Relaxed surfaces of GeSeSc2 (I41/amd)

Miller indices refer to the conventional cell with roughly a = 5.5 Å, c = 11.0 Å. A slab's termination, or an adsorbate's site, needn't be the most stable one. Unless it was free, the lattice is the bulk crystal's, which may come from another functional.

A (001) slab (6 Ge, 12 Sc and 6 Se atoms), relaxed in r2SCAN:
24
Lattice="5.4864 0 0 0 5.4864 0 0 0 28.8112" pbc="T T F"
Se 0 0 7.416
Ge 2.743 2.743 7.408
Sc 2.743 0 7.645
Sc 0 2.743 7.602
Sc 2.743 2.743 10.185
Sc 0 0 10.306
Ge 2.743 0 10.29
Se 0 2.743 10.278
Ge 0 0 13.009
Sc 2.743 0 12.974
Se 2.743 2.743 13.014
Sc 0 2.743 13.108
Sc 0 0 15.704
Se 2.743 0 15.797
Ge 0 2.743 15.802
Sc 2.743 2.743 15.837
Se 0 0 18.533
Sc 0 2.743 18.505
Ge 2.743 2.743 18.521
Sc 2.743 0 18.626
Sc 0 0 21.209
Sc 2.743 2.743 21.167
Ge 2.743 0 21.403
Se 0 2.743 21.396

A (100) slab (8 Ge, 16 Sc and 8 Se atoms), relaxed in r2SCAN:
32
Lattice="5.4864 0 0 0 11.0373 0 0 0 23.1296" pbc="T T F"
Se 0 5.544 7.314
Se 2.743 8.252 7.314
Ge 0 0.009 7.367
Ge 2.743 2.751 7.367
Sc 2.743 0.032 7.543
Sc 0 2.728 7.543
Sc 2.743 5.432 7.614
Sc 0 8.364 7.614
Sc 0 5.575 10.149
Sc 2.743 8.221 10.149
Se 0 2.763 10.226
Sc 2.743 2.816 10.154
Ge 2.743 5.522 10.235
Ge 0 8.275 10.235
Sc 0 10.981 10.154
Se 2.743 11.034 10.226
Ge 0 0.003 12.894
Ge 2.743 2.756 12.894
Se 0 5.515 12.903
Se 2.743 8.281 12.903
Sc 2.743 0.057 12.98
Sc 0 2.703 12.98
Sc 2.743 5.462 12.976
Sc 0 8.334 12.976
Sc 2.743 2.846 15.515
Sc 0 10.951 15.515
Sc 0 5.55 15.586
Sc 2.743 8.246 15.586
Se 2.743 0.025 15.815
Se 0 2.734 15.815
Ge 2.743 5.527 15.763
Ge 0 8.269 15.763

A (101) slab (6 Ge, 12 Sc and 6 Se atoms), relaxed in r2SCAN:
24
Lattice="5.4864 0 0 -2.7432 6.1628 0 0 0 28.4104" pbc="T T F"
Se 0 1.385 7.331
Sc 2.743 1.418 7.691
Ge 2.743 3.778 8.658
Sc 0 3.659 8.798
Sc 0 0.014 9.784
Ge 0 6.161 9.882
Sc 2.743 2.454 11.112
Se 0 2.494 11.18
Se 2.743 4.989 12.331
Sc 0 5.024 12.4
Sc 0 1.308 13.637
Ge 2.743 1.283 13.586
Ge 0 3.745 14.825
Sc 2.743 3.72 14.774
Sc 2.743 0.004 16.01
Se 0 0.039 16.08
Se 2.743 2.534 17.23
Sc 0 2.575 17.298
Ge 0 5.03 18.528
Sc 2.743 5.014 18.627
Sc 2.743 1.37 19.612
Ge 0 1.25 19.752
Sc 0 3.61 20.719
Se 2.743 3.643 21.08
